Relaxed structures: Pnma IrSi(011) on Fm-3m Au(111)

3 cells of IrSi(011) on 15 of Au(111), with [11-1] along [01-1]; the film is strained by −2.1% and −3.9% in the plane and +4.0% along its normal. The learned potential PET-MAD placed the film on the substrate, for up to three pairs of terminations. DFT then relaxed up to 6 Å on each side of the interface, with the rest of the substrate held and the rest of the film rigid, and the same atoms of each slab alone.

The interface (75 Au, 48 Ir and 48 Si atoms), relaxed in r2SCAN+rVV10:
171
Lattice="-4.361 -7.5535 0 10.1757 -7.5535 0 0 0 35.84" pbc="T T F"
Au 5.816 -13.431 6.834
Au 1.455 -10.913 6.834
Au 4.363 -10.913 6.834
Au 7.27 -10.913 6.834
Au -2.906 -8.396 6.834
Au 0.002 -8.396 6.834
Au 2.909 -8.396 6.834
Au 5.816 -8.396 6.834
Au 8.724 -8.396 6.834
Au -1.452 -5.878 6.834
Au 1.455 -5.878 6.834
Au 4.362 -5.878 6.834
Au 7.27 -5.878 6.834
Au 0.001 -3.36 6.834
Au 2.909 -3.36 6.834
Au 4.361 -12.593 9.262
Au 0 -10.075 9.262
Au 2.908 -10.075 9.262
Au 5.815 -10.075 9.262
Au -1.454 -7.558 9.262
Au 1.454 -7.558 9.262
Au 4.361 -7.558 9.262
Au 7.269 -7.558 9.262
Au -2.907 -5.04 9.262
Au 0 -5.04 9.262
Au 2.908 -5.04 9.262
Au 5.815 -5.04 9.262
Au -1.454 -2.522 9.262
Au 1.454 -2.522 9.262
Au 0 -0.004 9.262
Au 2.907 -11.75 11.633
Au 5.815 -11.75 11.633
Au -1.454 -9.232 11.633
Au 1.454 -9.232 11.633
Au 4.361 -9.232 11.633
Au 7.268 -9.232 11.633
Au -2.907 -6.714 11.633
Au 0 -6.714 11.633
Au 2.907 -6.714 11.633
Au 5.815 -6.714 11.633
Au 8.722 -6.714 11.633
Au -1.454 -4.196 11.633
Au 1.454 -4.196 11.633
Au 4.361 -4.196 11.633
Au 0 -1.679 11.633
Au 5.797 -13.437 13.939
Au -1.421 -5.87 13.94
Au 1.488 -10.928 14.001
Au 4.394 -10.872 13.963
Au 7.278 -10.844 13.998
Au 0.001 -8.362 13.981
Au 2.879 -8.375 13.964
Au 5.832 -8.394 13.972
Au 8.772 -8.369 14.046
Au -2.888 -8.32 14.04
Au 7.23 -5.886 13.965
Au 1.493 -5.835 13.988
Au -0.011 -3.298 13.977
Au 2.901 -3.333 13.988
Au 4.351 -5.807 14.058
Au 4.303 -12.552 16.209
Au 4.358 -7.589 16.228
Au -2.9 -5.051 16.17
Au 0.041 -10.034 16.259
Au 7.263 -7.575 16.328
Au 0.009 -4.984 16.264
Au 1.451 -2.43 16.304
Au 2.96 -10.087 16.367
Au 1.458 -7.406 16.374
Au 8.701 -9.97 16.495
Au -1.4 -7.431 16.511
Au 5.824 -10.064 16.571
Au -4.314 -7.485 16.625
Au 2.887 -4.912 16.587
Au 5.762 -4.941 16.554
Si 6.92 -11.649 18.332
Si -1.313 -9.218 18.281
Si 2.134 -8.793 18.291
Si 5.032 -6.611 18.333
Si 8.441 -6.29 18.292
Si 0.178 -3.654 18.294
Ir -1.301 -5.365 18.942
Ir 4.689 -11.546 18.982
Ir 2.789 -6.521 19.015
Ir 0.829 -1.463 19.032
Ir 0.641 -10.407 19.079
Ir 4.289 -8.839 19.157
Ir 6.917 -7.875 19.153
Ir 0.178 -7.64 19.168
Ir 2.33 -3.793 19.246
Ir 6.223 -13.861 19.268
Ir 8.424 -10.177 19.354
Ir 6.516 -5.117 19.355
Si 6.162 -9.997 20.129
Si -2.004 -7.456 20.125
Si 0.843 -5.485 20.077
Si 4.239 -4.955 20.135
Si 2.809 -10.458 20.165
Si 9.105 -7.973 20.178
Si 5.387 -12.395 21.095
Si 0.558 -9.276 21.115
Si 3.47 -7.37 21.093
Si -1.368 -4.307 21.094
Si 1.518 -2.296 21.122
Si 6.881 -6.745 21.188
Ir 3.228 -12.173 22.042
Ir 5.419 -8.436 21.973
Ir 1.28 -7.155 21.989
Ir -2.834 -5.914 22.025
Ir 3.469 -3.391 22.012
Ir -0.659 -2.131 22.037
Ir 6.801 -10.778 22.277
Ir -1.436 -8.254 22.314
Ir 4.859 -5.744 22.303
Ir 0.736 -4.478 22.262
Ir 2.661 -9.492 22.356
Ir 8.971 -6.981 22.358
Si 1.194 -11.154 23.198
Si 4.633 -10.593 23.195
Si 7.504 -8.645 23.201
Si -3.618 -8.099 23.192
Si -0.726 -6.101 23.193
Si 2.676 -5.569 23.183
Si 3.881 -12.969 24.189
Si 7.297 -12.432 24.185
Si -0.94 -9.915 24.185
Si 1.943 -7.934 24.189
Si 5.359 -7.397 24.185
Si 0.005 -2.898 24.189
Ir 5.833 -14.07 25.054
Ir 8.003 -10.279 25.06
Ir 3.894 -9.035 25.054
Ir -0.235 -7.761 25.06
Ir 6.065 -5.243 25.06
Ir 1.956 -3.999 25.054
Ir 5.29 -11.385 25.326
Ir 1.157 -10.102 25.328
Ir 7.457 -7.585 25.328
Ir 3.352 -6.349 25.326
Ir -0.781 -5.067 25.328
Ir 1.414 -1.314 25.326
Si 3.109 -11.157 26.223
Si 6.021 -9.265 26.219
Si 9.408 -8.639 26.223
Si -2.216 -6.747 26.219
Si 1.171 -6.122 26.223
Si 4.083 -4.229 26.219
Si 5.763 -13.041 27.226
Si 0.414 -8.553 27.233
Si 3.825 -8.006 27.226
Si 6.713 -6.035 27.233
Si -1.524 -3.517 27.233
Si 1.887 -2.97 27.226
Ir 6.429 -10.857 28.088
Ir 2.346 -9.702 28.09
Ir -1.809 -8.339 28.088
Ir 8.646 -7.184 28.09
Ir 4.49 -5.821 28.088
Ir 0.408 -4.666 28.09
Ir 3.844 -11.992 28.282
Ir 5.987 -8.142 28.273
Ir 1.906 -6.956 28.282
Ir -2.251 -5.625 28.273
Ir 4.048 -3.107 28.273
Ir -0.033 -1.92 28.282
Si 1.645 -11.853 29
Si 4.48 -9.761 29
Si 7.944 -9.335 29
Si -3.758 -7.244 29
Si -0.293 -6.817 29
Si 2.542 -4.726 29

The strained slab of Pnma IrSi(011) alone (48 Ir and 48 Si atoms), relaxed in r2SCAN+rVV10:
96
Lattice="-4.361 -7.5535 0 10.1757 -7.5535 0 0 0 24" pbc="T T F"
Si 4.135 -13.758 6.69
Si 6.997 -11.687 6.694
Si -1.24 -9.169 6.694
Si 2.196 -8.722 6.69
Si 5.059 -6.651 6.694
Si 0.258 -3.686 6.69
Ir 4.771 -11.516 7.314
Ir 0.712 -10.382 7.339
Ir 7.011 -7.864 7.339
Ir 2.833 -6.48 7.314
Ir -1.226 -5.347 7.339
Ir 0.894 -1.445 7.314
Ir 6.264 -13.814 7.6
Ir 8.497 -10.17 7.624
Ir 4.326 -8.779 7.6
Ir 0.26 -7.652 7.623
Ir 6.559 -5.134 7.624
Ir 2.388 -3.743 7.6
Si 2.863 -10.505 8.427
Si 6.243 -9.936 8.408
Si 9.162 -7.987 8.427
Si -1.994 -7.419 8.408
Si 0.925 -5.469 8.427
Si 4.305 -4.901 8.408
Si 5.42 -12.349 9.433
Si 0.608 -9.31 9.445
Si 3.482 -7.313 9.432
Si 6.908 -6.793 9.445
Si -1.33 -4.275 9.445
Si 1.544 -2.278 9.433
Ir 3.252 -12.19 10.356
Ir 5.434 -8.408 10.352
Ir 1.313 -7.154 10.356
Ir -2.803 -5.89 10.352
Ir 3.496 -3.373 10.352
Ir -0.625 -2.118 10.356
Ir 6.841 -10.746 10.581
Ir 2.721 -9.494 10.602
Ir -1.397 -8.228 10.582
Ir 9.021 -6.977 10.602
Ir 4.903 -5.71 10.581
Ir 0.783 -4.459 10.602
Si 1.247 -11.119 11.504
Si 4.673 -10.596 11.497
Si 7.547 -8.601 11.504
Si -3.565 -8.078 11.497
Si -0.691 -6.083 11.504
Si 2.734 -5.56 11.497
Si 3.913 -12.961 12.507
Si 7.329 -12.424 12.503
Si -0.909 -9.906 12.503
Si 1.974 -7.925 12.507
Si 5.39 -7.388 12.503
Si 0.036 -2.889 12.507
Ir 5.864 -14.062 13.372
Ir 8.034 -10.27 13.377
Ir 3.926 -9.026 13.372
Ir -0.203 -7.752 13.377
Ir 6.096 -5.234 13.377
Ir 1.988 -3.99 13.372
Ir 5.321 -11.376 13.644
Ir 1.189 -10.094 13.646
Ir 7.488 -7.576 13.646
Ir 3.383 -6.341 13.644
Ir -0.75 -5.058 13.646
Ir 1.445 -1.305 13.644
Si 3.14 -11.148 14.541
Si 6.053 -9.256 14.537
Si 9.439 -8.631 14.541
Si -2.185 -6.738 14.537
Si 1.202 -6.113 14.541
Si 4.114 -4.22 14.537
Si 5.794 -13.033 15.544
Si 3.856 -7.997 15.544
Si 1.918 -2.962 15.544
Si 0.445 -8.544 15.551
Si 6.744 -6.026 15.551
Si -1.493 -3.508 15.551
Ir 6.46 -10.848 16.406
Ir 2.378 -9.693 16.408
Ir -1.778 -8.33 16.406
Ir 8.677 -7.175 16.408
Ir 4.522 -5.812 16.406
Ir 0.439 -4.657 16.408
Ir 3.875 -11.983 16.6
Ir 6.018 -8.134 16.591
Ir 1.937 -6.947 16.6
Ir -2.22 -5.616 16.591
Ir 4.08 -3.098 16.591
Ir -0.001 -1.912 16.6
Si 1.676 -11.844 17.318
Si 4.511 -9.753 17.318
Si 7.976 -9.326 17.318
Si -3.726 -7.235 17.318
Si -0.262 -6.809 17.318
Si 2.573 -4.717 17.318
